Relaxed structures: P-6m2 MoP(0001) on Pm-3m FeCo(110)

5 cells of MoP(0001) on 4 of FeCo(110), with [10-10] along [001]; the film is strained by +1.1% and −0.9% in the plane and +0.1% along its normal. The learned potential PET-MAD placed the film on the substrate, for up to three pairs of terminations. DFT then relaxed up to 6 Å on each side of the interface, with the rest of the substrate held and the rest of the film rigid, and the same atoms of each slab alone.

The interface (24 Co, 24 Fe, 20 Mo and 20 P atoms), relaxed in r2SCAN+rVV10:
88
Lattice="-5.6559 0 0 -2.8279 -7.9986 0 0 0 38.4" pbc="T T F"
Fe -5.656 -5.999 7.602
Fe -2.828 -5.999 7.602
Co -4.242 -3.999 7.602
Co -1.414 -3.999 7.602
Fe -5.656 -2 7.602
Fe -2.828 -2 7.602
Co -4.242 0 7.602
Co -1.414 0 7.602
Co -7.07 -5.999 9.601
Co -4.242 -5.999 9.601
Fe -5.656 -3.999 9.601
Fe -2.828 -3.999 9.601
Co -4.242 -2 9.601
Co -1.414 -2 9.601
Fe -2.828 0 9.601
Fe 0 0 9.601
Fe -5.656 -5.999 11.601
Fe -2.828 -5.999 11.601
Co -4.242 -3.999 11.601
Co -1.414 -3.999 11.601
Fe -5.656 -2 11.601
Fe -2.828 -2 11.601
Co -4.242 0 11.601
Co -1.414 0 11.601
Co -7.07 -5.998 13.58
Co -4.244 -5.999 13.592
Fe -5.658 -3.997 13.597
Fe -2.828 -3.993 13.597
Co -4.242 -1.997 13.598
Co -1.412 -2.001 13.597
Fe -5.655 -0.002 13.598
Fe -2.831 -0.001 13.597
Co -7.081 -7.994 15.597
Fe -5.678 -5.998 15.587
Fe -2.799 -5.998 15.569
Co -4.254 -3.991 15.57
Co -1.424 -4.001 15.597
Fe -5.647 -2 15.613
Fe -2.816 -1.997 15.611
Co -1.426 -0.007 15.573
Co -4.22 -6.002 17.427
Fe -5.663 -7.96 17.62
Co -7.073 -5.993 17.596
Fe -5.657 -4.034 17.617
Fe -2.94 -3.991 17.624
Co -1.386 -2.084 17.582
Co -4.215 -1.918 17.572
Fe -0.11 -0.006 17.629
Mo -4.918 -5.968 19.707
Mo -7.425 -7.612 19.779
Mo -1.76 -4.319 19.775
Mo -4.861 -2.806 19.771
Mo -1.994 -1.117 19.774
P -3.77 -7.529 21.216
P -3.773 -4.392 21.204
P -6.653 -5.964 21.329
P -0.997 -2.705 21.327
P -3.817 -1.224 21.315
Mo -7.587 -7.57 22.906
Mo -4.745 -5.962 22.89
Mo -1.935 -4.359 22.904
Mo -4.757 -2.787 22.908
Mo -1.928 -1.138 22.91
P -3.803 -7.554 24.485
P -6.629 -5.964 24.485
P -3.804 -4.371 24.484
P -0.982 -2.757 24.487
P -3.809 -1.172 24.485
Mo -7.585 -7.563 26.071
Mo -4.757 -5.964 26.071
Mo -1.929 -4.364 26.071
Mo -4.757 -2.764 26.071
Mo -1.929 -1.164 26.071
P -3.808 -7.564 27.665
P -6.636 -5.964 27.665
P -3.808 -4.364 27.665
P -0.98 -2.765 27.665
P -3.808 -1.165 27.665
Mo -7.585 -7.565 29.251
Mo -4.757 -5.965 29.251
Mo -1.929 -4.366 29.251
Mo -4.757 -2.766 29.251
Mo -1.929 -1.166 29.251
P -3.803 -7.565 30.838
P -6.631 -5.965 30.838
P -3.803 -4.366 30.838
P -6.631 -2.766 30.838
P -3.803 -1.166 30.838

The strained slab of P-6m2 MoP(0001) alone (20 Mo and 20 P atoms), relaxed in r2SCAN+rVV10:
40
Lattice="-5.6559 0 0 -2.8279 -7.9986 0 0 0 25.6" pbc="T T F"
Mo -7.824 -7.496 7.317
Mo -4.996 -5.896 7.317
Mo -2.168 -4.296 7.317
Mo -4.996 -2.696 7.317
Mo -2.167 -1.097 7.317
P -4.033 -7.496 8.713
P -6.861 -5.896 8.712
P -4.033 -4.296 8.713
P -1.205 -2.697 8.713
P -4.033 -1.097 8.713
Mo -7.816 -7.494 10.385
Mo -4.988 -5.895 10.385
Mo -2.16 -4.295 10.385
Mo -4.988 -2.695 10.385
Mo -2.16 -1.095 10.385
P -4.04 -7.495 11.955
P -6.868 -5.895 11.955
P -4.04 -4.295 11.955
P -1.212 -2.696 11.955
P -4.04 -1.096 11.955
Mo -7.82 -7.496 13.556
Mo -4.992 -5.896 13.556
Mo -2.164 -4.297 13.556
Mo -4.992 -2.697 13.556
Mo -2.164 -1.097 13.556
P -4.042 -7.497 15.151
P -6.87 -5.897 15.151
P -4.042 -4.297 15.151
P -1.214 -2.698 15.151
P -4.042 -1.098 15.151
Mo -7.819 -7.498 16.737
Mo -4.991 -5.898 16.737
Mo -2.163 -4.298 16.737
Mo -4.991 -2.699 16.737
Mo -2.163 -1.099 16.737
P -4.037 -7.498 18.323
P -6.865 -5.898 18.323
P -4.037 -4.299 18.323
P -1.209 -2.699 18.323
P -4.037 -1.099 18.323
